Relaxed point defects in Zn3Al2Te6 (C2)

Each is one defect in a periodic cell, named by the atoms that it adds and removes. Nearby atoms may have rearranged, and its site needn't be the most stable one. Unless it was free, the lattice is the bulk crystal's, which may come from another functional.

Zn in place of one Te atom (Al10Te29Zn16, charge -4), relaxed in r2SCAN:
55
Lattice="-6.8113 9.0558 0.0433 4.0358 9.0558 8.0288 9.5868 3.0186 -8.1153" pbc="T T T"
Al 6.877 6.109 -6.739
Te 2.098 10.616 -6.176
Zn 4.105 9.135 -5.474
Zn 10.623 5.914 -5.25
Te 6.182 4.52 -4.741
Te 6.158 10.615 -4.705
Zn 8.107 8.857 -4.173
Zn 1.787 12.093 -3.881
Te 3.406 7.562 -3.389
Zn 3.469 13.614 -3.37
Zn 5.557 6.129 -2.721
Zn 5.547 18.069 -2.674
Zn -1.288 9.059 -2.628
Zn 5.163 12.286 -2.559
Te 0.731 4.582 -1.917
Te 7.428 7.73 -1.923
Te 0.653 10.565 -1.87
Te 7.54 13.549 -1.914
Al 2.693 15.017 -1.66
Al 2.786 3.044 -1.359
Al 9.621 12.152 -1.401
Al 2.682 9.085 -1.29
Te 4.887 4.51 -0.695
Te 4.779 16.53 -0.687
Te -2.003 7.47 -0.633
Te 11.766 13.517 -0.627
Te 4.822 10.394 -0.54
Te 8.839 10.523 0.538
Te -4.791 10.563 0.62
Te 1.899 13.544 0.627
Te 8.729 16.483 0.587
Te 2.001 7.408 0.654
Al 4.175 18.157 1.233
Al 4.193 6.083 1.349
Al -2.751 9.096 1.343
Al 3.982 12.12 1.251
Te -0.695 4.658 1.748
Te 6.242 7.645 1.833
Te 6.061 13.643 1.751
Te -0.67 10.614 1.861
Zn 8.124 12.203 2.473
Zn 1.285 9.054 2.626
Zn 1.319 15.054 2.658
Te -3.43 13.558 3.323
Te 3.392 16.607 3.309
Te 3.374 10.562 3.365
Zn 5.43 14.943 3.934
Zn 5.459 8.906 3.986
Zn -1.461 11.851 4.051
Te 7.511 10.601 4.558
Te 0.669 7.507 4.682
Te 0.622 13.548 4.749
Zn 2.745 12.091 5.466
Te -2.094 16.666 6.181
Al -0.093 15.111 6.783

Zn in place of one Te atom (Al10Te29Zn16, charge +1, atomic moments summing to 0.5 μB), relaxed in r2SCAN:
55
Lattice="-6.8113 9.0558 0.0433 4.0358 9.0558 8.0288 9.5868 3.0186 -8.1153" pbc="T T T"
Al 6.817 6.104 -6.764
Te 2.102 10.728 -6.201
Zn 4.017 9.105 -5.485
Te 6.14 4.608 -4.672
Te 6.079 10.653 -4.731
Zn 8.292 9.317 -4.499
Zn 1.376 11.974 -4.012
Te 3.345 7.582 -3.41
Te 3.38 13.676 -3.303
Zn 5.388 6.166 -2.583
Zn -1.275 9.079 -2.613
Zn 5.467 12.184 -2.593
Te 0.658 4.595 -1.877
Te 0.653 10.673 -1.864
Te 7.478 13.691 -1.907
Al 2.673 3.037 -1.369
Al 9.492 12.151 -1.363
Zn 7.249 7.258 -1.304
Al 2.678 9.129 -1.348
Al 2.752 15.243 -1.191
Te 4.824 4.405 -0.672
Te 4.872 10.452 -0.687
Te 11.634 13.52 -0.668
Te -1.943 7.482 -0.599
Te 4.945 16.567 -0.599
Te 8.756 10.452 0.532
Te 1.946 7.462 0.581
Te 2.009 13.444 0.617
Te 8.753 16.573 0.553
Te -4.886 10.493 0.654
Al 4.075 6.052 1.244
Al -2.723 9.153 1.299
Al 4.155 12.083 1.293
Al 4.133 18.205 1.309
Te 6.203 7.534 1.656
Te 6.169 13.646 1.803
Te -0.668 4.557 1.88
Te -0.663 10.651 1.859
Zn 1.316 9.099 2.566
Zn 8.127 12.104 2.568
Zn 1.339 15.06 2.597
Zn 1.33 3.029 2.655
Te 3.41 10.538 3.33
Te 3.385 16.612 3.318
Te -3.413 13.598 3.374
Zn 5.477 8.891 3.863
Zn -1.379 11.916 4.03
Zn 5.387 14.893 3.961
Te 7.475 10.541 4.615
Te 0.692 7.574 4.712
Te 0.663 13.581 4.693
Zn 2.738 12.081 5.426
Zn -4.019 15.106 5.473
Te -2.057 16.708 6.101
Al -0.046 15.167 6.719

Zn in place of one Te atom (Al10Te29Zn16, charge -3, atomic moments summing to 0.5 μB), loosely relaxed in r2SCAN:
55
Lattice="-6.8113 9.0558 0.0433 4.0358 9.0558 8.0288 9.5868 3.0186 -8.1153" pbc="T T T"
Al 6.87 6.099 -6.744
Te 2.157 10.67 -6.144
Zn 4.09 9.048 -5.534
Zn 10.706 5.879 -5.434
Te 6.162 10.515 -4.787
Te 6.307 4.524 -4.707
Zn 8.18 8.823 -4.132
Zn 2.319 11.787 -3.688
Te 3.43 7.552 -3.377
Te 10.222 10.553 -3.422
Zn 3.494 13.897 -3.355
Zn 4.866 11.996 -2.823
Zn 5.588 6.114 -2.724
Zn 5.515 18.09 -2.675
Zn -1.263 9.108 -2.622
Te 7.263 13.477 -2.042
Te 0.7 4.592 -1.906
Te 7.447 7.728 -1.879
Te 0.719 10.603 -1.844
Al 2.692 15.079 -1.457
Al 2.776 3.079 -1.371
Al 9.433 12.19 -1.436
Al 2.696 9.051 -1.259
Te 4.885 4.517 -0.685
Te -1.989 7.474 -0.655
Te 11.63 13.509 -0.689
Te 4.822 10.428 -0.575
Te 4.788 16.601 -0.618
Te -4.817 10.52 0.549
Te 8.72 16.441 0.524
Te 8.8 10.565 0.572
Te 1.979 7.398 0.661
Te 1.931 13.552 0.686
Al 4.181 6.097 1.344
Al -2.753 9.085 1.314
Al 4.044 12.131 1.286
Al 4.154 18.254 1.291
Te -0.689 4.643 1.753
Te 6.226 7.661 1.84
Te 6.114 13.665 1.79
Te -0.693 10.614 1.855
Zn 8.203 12.25 2.537
Zn 1.27 9.058 2.623
Zn 1.308 15.099 2.694
Te -3.468 13.58 3.312
Te 3.401 16.642 3.328
Te 3.376 10.56 3.357
Zn 5.466 8.919 4.004
Zn -1.526 11.851 4.038
Zn 5.436 14.953 3.96
Te 7.524 10.621 4.579
Te 0.594 13.532 4.728
Zn 2.73 12.094 5.45
Te -2.105 16.66 6.181
Al -0.09 15.11 6.755

Al in place of one Te atom (Al11Te29Zn15, charge +3), relaxed in r2SCAN:
55
Lattice="-6.8113 9.0558 0.0433 4.0358 9.0558 8.0288 9.5868 3.0186 -8.1153" pbc="T T T"
Al 6.802 6.089 -6.851
Te 2.139 10.707 -6.227
Zn 4.092 9.111 -5.574
Zn 10.887 6.027 -5.466
Te 6.176 4.465 -4.805
Te 6.077 10.683 -4.768
Zn 8.283 9.336 -4.598
Zn 1.459 11.904 -4.001
Te 3.382 7.571 -3.494
Te 3.301 13.745 -3.257
Zn 4.968 5.68 -2.861
Zn 5.454 12.222 -2.662
Zn -1.217 9.031 -2.587
Te 0.68 4.581 -1.893
Te 0.739 10.613 -1.859
Te 7.464 13.691 -1.928
Al 9.501 12.164 -1.495
Al 2.733 9.019 -1.374
Al 2.674 3.016 -1.334
Al 2.519 15.391 -1.168
Te 4.996 10.348 -0.762
Te 4.893 4.356 -0.667
Te 11.649 13.457 -0.703
Te 4.845 16.524 -0.67
Te -1.931 7.454 -0.599
Al 7.371 8.347 -0.406
Te 8.849 10.453 0.545
Te 8.727 16.543 0.495
Te 1.961 7.422 0.563
Te 1.988 13.436 0.557
Te -4.902 10.474 0.654
Al 4.054 6.008 1.22
Al -2.714 9.161 1.26
Al 4.189 12.072 1.257
Al 4.235 18.115 1.328
Te 6.183 13.649 1.745
Te -0.69 4.526 1.833
Te -0.644 10.644 1.821
Te 6.203 7.473 1.868
Zn 1.312 9.083 2.534
Zn 8.026 12.077 2.634
Zn 1.435 14.944 2.64
Te 3.4 10.551 3.279
Te -3.405 13.56 3.345
Te 3.411 16.575 3.324
Zn 5.391 14.851 3.938
Zn 5.433 8.993 4.006
Zn -1.365 11.882 3.994
Te 0.695 7.538 4.656
Te 7.511 10.514 4.668
Te 0.67 13.532 4.707
Zn 2.761 12.057 5.423
Zn -4.015 15.078 5.434
Te -2.087 16.677 6.139
Al -0.036 15.162 6.697

Al in place of one Te atom (Al11Te29Zn15, charge -1), relaxed in r2SCAN:
55
Lattice="-6.8113 9.0558 0.0433 4.0358 9.0558 8.0288 9.5868 3.0186 -8.1153" pbc="T T T"
Al 6.867 6.15 -6.745
Te 2.16 10.698 -6.164
Zn 10.706 5.845 -5.638
Zn 4.106 9.097 -5.414
Te 6.166 4.554 -4.718
Te 6.196 10.524 -4.659
Zn 8.185 8.869 -3.975
Zn 1.401 11.94 -3.973
Te 3.42 7.536 -3.372
Te 3.41 13.604 -3.285
Zn 5.509 6.049 -2.587
Zn -1.323 9.061 -2.598
Zn 5.506 12.098 -2.631
Te 0.658 4.649 -1.958
Te 7.497 13.667 -1.929
Te 7.483 7.598 -1.816
Te 0.648 10.625 -1.847
Al 2.571 2.95 -1.388
Al 9.573 12.181 -1.404
Al 2.695 9.098 -1.326
Al 2.723 15.142 -1.255
Te 4.757 4.403 -0.676
Te -1.877 7.365 -0.643
Te 4.838 10.481 -0.626
Te 4.879 16.572 -0.637
Te 8.815 10.535 0.514
Te 1.947 7.461 0.609
Te 8.748 16.552 0.57
Al -4.655 10.615 0.737
Te 1.948 13.488 0.656
Al 4.057 6.015 1.292
Al -2.8 8.995 1.282
Al 4.098 12.114 1.322
Al 4.142 18.231 1.282
Te 6.093 7.572 1.815
Te -0.719 10.574 1.838
Te 6.151 13.657 1.778
Te -0.706 4.647 1.948
Zn 8.134 12.118 2.525
Zn 1.269 9.088 2.595
Zn 1.277 15.125 2.628
Te 3.378 16.652 3.292
Te 3.377 10.552 3.355
Te -3.535 13.542 3.369
Zn 5.401 14.953 3.925
Zn 5.444 8.894 3.97
Zn -1.47 11.885 3.96
Te 7.484 10.553 4.545
Te 0.682 7.559 4.705
Te 0.587 13.563 4.671
Zn 2.726 12.158 5.393
Zn -4.009 15.155 5.459
Te -2.034 16.746 6.248
Al -0.026 15.138 6.732
Te 2.112 10.568 7.438

Al in place of one Te atom (Al11Te29Zn15, charge -3), relaxed in r2SCAN:
55
Lattice="-6.8113 9.0558 0.0433 4.0358 9.0558 8.0288 9.5868 3.0186 -8.1153" pbc="T T T"
Al 6.884 6.103 -6.752
Te 2.08 10.604 -6.19
Zn 4.096 9.128 -5.477
Zn 3.908 14.984 -5.268
Te 6.159 4.517 -4.752
Te 6.176 10.586 -4.717
Zn 8.14 8.842 -4.157
Zn 1.647 12.043 -3.933
Te 3.412 7.563 -3.392
Al 3.445 13.548 -3.413
Zn 5.544 6.109 -2.709
Zn 5.541 18.077 -2.673
Zn -1.297 9.043 -2.633
Zn 5.284 12.259 -2.617
Te 0.722 4.582 -1.91
Te 7.444 7.691 -1.921
Te 0.638 10.574 -1.887
Te 7.544 13.576 -1.906
Al 2.695 15.038 -1.574
Al 2.772 3.045 -1.362
Al 9.602 12.129 -1.401
Al 2.688 9.107 -1.315
Te 4.88 4.495 -0.69
Te 11.736 13.51 -0.652
Te 4.796 16.52 -0.683
Te -1.987 7.46 -0.629
Te 4.835 10.428 -0.589
Te 8.813 10.505 0.536
Te 1.987 7.436 0.63
Te -4.803 10.536 0.607
Te 1.916 13.525 0.614
Te 8.747 16.497 0.575
Al 4.144 18.141 1.24
Al 4.158 6.086 1.32
Al -2.743 9.09 1.338
Al 4.017 12.116 1.252
Te -0.669 4.628 1.772
Te 6.212 7.625 1.829
Te 6.083 13.642 1.769
Te -0.675 10.615 1.859
Zn 8.111 12.16 2.494
Zn 1.287 9.065 2.619
Zn 1.312 15.056 2.634
Te -3.425 13.566 3.326
Te 3.384 16.588 3.308
Te 3.378 10.563 3.352
Zn 5.433 14.938 3.948
Zn 5.445 8.893 3.984
Zn -1.442 11.862 4.045
Te 7.496 10.58 4.577
Te 0.669 7.51 4.676
Te 0.63 13.551 4.728
Zn 2.747 12.092 5.45
Te -2.097 16.661 6.184
Al -0.083 15.116 6.764

Al in place of one Te atom (Al11Te29Zn15, charge +2, atomic moments summing to 0.4 μB), relaxed in r2SCAN:
55
Lattice="-6.8113 9.0558 0.0433 4.0358 9.0558 8.0288 9.5868 3.0186 -8.1153" pbc="T T T"
Al 6.811 6.087 -6.825
Te 2.123 10.712 -6.225
Zn 10.896 6.037 -5.461
Zn 4.07 9.117 -5.546
Te 6.154 4.486 -4.784
Te 6.071 10.677 -4.736
Zn 8.233 9.268 -4.456
Zn 1.451 11.931 -4.003
Te 3.357 7.605 -3.452
Te 3.323 13.74 -3.262
Zn 5.046 5.801 -2.814
Zn -1.232 9.031 -2.608
Zn 5.419 12.22 -2.616
Te 0.679 4.575 -1.878
Te 0.688 10.64 -1.87
Te 7.474 13.671 -1.922
Al 9.497 12.128 -1.461
Al 2.689 3.015 -1.357
Al 2.705 9.095 -1.34
Al 2.622 15.358 -1.118
Al 7.391 8.166 -0.813
Te 4.89 4.376 -0.674
Te 4.891 10.451 -0.696
Te 11.638 13.468 -0.696
Te -1.932 7.459 -0.598
Te 4.97 16.501 -0.631
Te 8.8 10.369 0.477
Te 8.742 16.551 0.52
Te 1.96 7.427 0.562
Te 1.98 13.429 0.601
Te -4.882 10.483 0.653
Al 4.081 6.038 1.221
Al -2.712 9.143 1.288
Al 4.134 12.09 1.286
Al 4.217 18.12 1.291
Te 6.236 7.51 1.722
Te -0.644 10.629 1.844
Te 6.17 13.632 1.782
Te -0.7 4.541 1.886
Zn 1.322 9.067 2.549
Zn 8.047 12.036 2.565
Zn 1.393 14.99 2.614
Te 3.408 10.527 3.308
Te -3.394 13.577 3.343
Te 3.408 16.578 3.307
Zn 5.465 8.94 3.92
Zn -1.364 11.89 4.013
Zn 5.395 14.869 3.957
Te 7.508 10.508 4.634
Te 0.693 7.519 4.671
Te 0.674 13.549 4.701
Zn 2.758 12.052 5.419
Zn -4.009 15.066 5.46
Te -2.064 16.681 6.097
Al -0.035 15.157 6.705

Al in place of one Te atom (Al11Te29Zn15, charge -2, atomic moments summing to 0.3 μB), relaxed in r2SCAN:
55
Lattice="-6.8113 9.0558 0.0433 4.0358 9.0558 8.0288 9.5868 3.0186 -8.1153" pbc="T T T"
Al 6.891 6.161 -6.742
Te 2.156 10.703 -6.192
Zn 4.132 9.144 -5.426
Te 6.168 4.563 -4.72
Te 6.217 10.562 -4.677
Zn 8.184 8.891 -3.99
Zn 1.424 11.96 -3.997
Te 3.435 7.561 -3.387
Te 3.421 13.634 -3.313
Zn 5.495 12.105 -2.655
Zn 5.505 6.053 -2.577
Zn -1.33 9.056 -2.596
Te 0.687 4.641 -1.925
Te 0.663 10.624 -1.879
Te 7.491 13.67 -1.938
Te 7.492 7.6 -1.828
Al 9.572 12.191 -1.406
Al 2.706 9.104 -1.33
Al 2.723 15.13 -1.262
Al 2.542 2.867 -1.214
Te 4.754 4.413 -0.673
Te -1.871 7.398 -0.619
Te 4.845 10.495 -0.628
Te 4.869 16.564 -0.638
Te 8.827 10.542 0.526
Te 1.975 7.485 0.623
Al -5.02 10.319 0.621
Te 8.769 16.564 0.575
Te 1.951 13.486 0.664
Al -2.906 9.122 1.228
Al 4.081 6.016 1.294
Al 4.101 12.113 1.332
Al 4.146 18.215 1.295
Te 6.11 7.583 1.836
Te -0.724 10.584 1.834
Te 6.153 13.656 1.796
Te -0.688 4.659 1.947
Zn 1.172 2.788 2.351
Zn 1.262 9.114 2.608
Zn 8.134 12.107 2.553
Zn 1.283 15.121 2.642
Te -3.526 13.529 3.342
Te 3.385 16.634 3.307
Te 3.394 10.558 3.371
Zn -1.464 11.895 3.948
Zn 5.479 8.91 4.003
Zn 5.416 14.945 3.961
Te 7.494 10.577 4.595
Te 0.691 7.559 4.709
Te 0.601 13.565 4.689
Zn 2.751 12.169 5.42
Zn -3.993 15.114 5.424
Te -2.054 16.704 6.232
Al -0.004 15.16 6.742
Te 2.117 10.561 7.446

Zn in place of one Al atom (Al19Te60Zn31, charge -1), relaxed in r2SCAN:
110
Lattice="13.6225 -6.0372 -0.0865 9.5868 9.0558 -8.1153 1.2603 3.0186 16.1008" pbc="T T T"
Te 15.726 4.598 -6.287
Te 8.907 7.61 -6.259
Zn 17.708 3.048 -5.557
Zn 10.881 6.062 -5.519
Te 19.787 4.531 -4.82
Te 12.97 7.539 -4.783
Zn 21.867 2.877 -4.17
Zn 15.003 5.871 -4.119
Te 17.055 1.52 -3.465
Te 10.242 4.531 -3.423
Zn 19.149 0.034 -2.737
Zn 12.333 3.045 -2.699
Te 21.11 1.592 -2.008
Te 14.297 -1.432 -1.944
Te 7.483 1.578 -1.908
Te 14.292 4.604 -1.947
Al 16.343 -2.966 -1.427
Al 9.531 0.049 -1.384
Al 16.345 3.08 -1.417
Al 9.532 6.108 -1.379
Te 11.671 1.437 -0.693
Te 18.483 4.461 -0.742
Te 11.671 7.477 -0.681
Te 4.857 4.459 -0.649
Te 15.58 1.429 0.511
Te 22.369 4.419 0.487
Te 8.764 4.454 0.548
Te 15.585 7.464 0.512
Te 8.767 -1.588 0.554
Te 1.957 1.431 0.586
Al 17.714 0.04 1.225
Al 10.904 3.077 1.247
Al 17.735 6.091 1.202
Al 10.916 -2.963 1.257
Al 4.092 0.053 1.292
Al 10.867 9.123 1.253
Te 19.754 1.584 1.723
Te 12.956 -1.432 1.773
Te 6.131 1.588 1.826
Te 12.951 4.606 1.778
Zn 14.889 -3.036 2.543
Zn 14.912 3.036 2.518
Zn 8.101 0.025 2.559
Zn 8.098 6.063 2.556
Te 17.014 4.518 3.241
Te 16.983 -1.515 3.26
Te 10.199 1.507 3.277
Te 10.202 7.522 3.302
Zn 19.069 2.849 3.907
Zn 12.226 -0.207 3.976
Zn 5.398 2.852 4.002
Zn 12.238 5.857 3.96
Te 14.259 -4.523 4.613
Te 7.453 -1.516 4.64
Te 14.284 1.503 4.598
Te 7.459 4.521 4.642
Te 21.094 4.537 4.571
Te 14.281 7.541 4.601
Zn 16.368 6.05 5.326
Zn 9.593 -2.946 5.384
Zn 2.694 0.04 5.405
Zn 16.364 0.004 5.393
Zn 9.551 3.026 5.369
Zn 9.548 9.066 5.372
Te 11.499 -1.39 6.139
Te 18.344 1.591 6.068
Te 11.516 4.587 6.121
Te 18.327 7.615 6.081
Te 11.516 10.632 6.115
Te 4.693 1.575 6.166
Al 13.561 3.053 6.639
Al 20.376 6.085 6.611
Al 13.562 9.106 6.642
Zn 13.534 -2.943 6.676
Al 6.744 0.053 6.68
Al 6.749 6.085 6.687
Te 15.703 4.446 7.334
Te 15.722 -1.595 7.358
Te 8.892 1.427 7.387
Te 8.894 7.46 7.386
Te 19.608 4.443 8.545
Te 12.816 1.424 8.589
Te 5.986 4.445 8.627
Te 12.804 7.463 8.582
Al 14.98 0.036 9.245
Al 8.131 3.072 9.315
Al 14.949 6.085 9.272
Al 8.132 9.102 9.319
Te 16.992 1.605 9.825
Te 10.191 -1.442 9.861
Te 3.355 1.58 9.892
Te 10.177 4.599 9.859
Zn 12.173 -3.03 10.565
Zn 5.313 0.023 10.622
Zn 12.153 3.035 10.578
Zn 5.325 6.065 10.622
Te 14.242 -1.507 11.316
Te 14.237 4.528 11.321
Te 7.421 1.497 11.359
Te 7.419 7.54 11.366
Zn 9.47 -0.182 12.025
Zn 16.278 2.854 11.992
Zn 9.462 5.87 12.029
Zn 2.651 2.848 12.062
Te 11.51 1.508 12.675
Te 4.694 4.53 12.714
Zn 13.605 0.015 13.397
Zn 6.777 3.036 13.441
Te 12.927 -1.581 15.412
Te 6.117 1.431 15.452
